Relaxed crystal structures

Ca2HfSiO6 (P21/c), relaxed in r2SCAN:
{"group": "P2_1/n", "cell": {"a": 5.348, "b": 5.38, "c": 7.578, "beta": 89.74}, "sites": [["Ca", "4e", 0.9934, 0.0301, 0.2489], ["Si", "2c", 0.5, 0, 0.5], ["Hf", "2b", 0.5, 0, 0], ["O", "4e", 0.0658, 0.4872, 0.2323], ["O", "4e", 0.7354, 0.2991, 0.0341], ["O", "4e", 0.1986, 0.2337, 0.9651]]}

Ca6MgO7 (R-3), relaxed in r2SCAN:
{"group": "R-3", "cell": {"a": 8.834, "c": 8.186}, "sites": [["Mg", "3a", 0, 0, 0], ["Ca", "18f", 0.4275, 0.1431, 0.0029], ["O", "3b", 0, 0, 0.5], ["O", "18f", 0.0471, 0.2291, 0.1596]]}

CaO (P63/mmc), relaxed in r2SCAN:
{"group": "P6_3/mmc", "cell": {"a": 3.369, "c": 22.442}, "sites": [["Ca", "2a", 0, 0, 0], ["Ca", "4f", "1/3", "2/3", 0.6238], ["Ca", "2c", "1/3", "2/3", 0.25], ["O", "4f", "1/3", "2/3", 0.0619], ["O", "4e", 0, 0, 0.1856]]}

Ca4AlTaO8 (P21/c), relaxed in r2SCAN:
{"group": "P2_1/c", "cell": {"a": 5.369, "b": 5.354, "c": 11.999, "beta": 89.63}, "sites": [["Al", "2a", 0, 0, 0], ["Ta", "2d", 0.5, 0.5, 0], ["Ca", "4e", 0.007, 0.0315, 0.3465], ["Ca", "4e", 0.5182, 0.4882, 0.6476], ["O", "4e", 0.2083, 0.2833, 0.0163], ["O", "4e", 0.7163, 0.2067, 0.9868], ["O", "4e", 0.9528, 0.9832, 0.1611], ["O", "4e", 0.4551, 0.502, 0.8345]]}

Ca2AlTaO6 (R3), relaxed in r2SCAN:
{"group": "R3", "cell": {"a": 5.268, "c": 15.106}, "sites": [["Al", "3a", 0, 0, 0.156], ["Ta", "3a", 0, 0, 0.8461], ["Ca", "3a", 0, 0, 0.3664], ["Ca", "3a", 0, 0, 0.6387], ["O", "9b", 0.3134, 0.0451, 0.2408], ["O", "9b", 0.673, 0.9405, 0.7609]]}
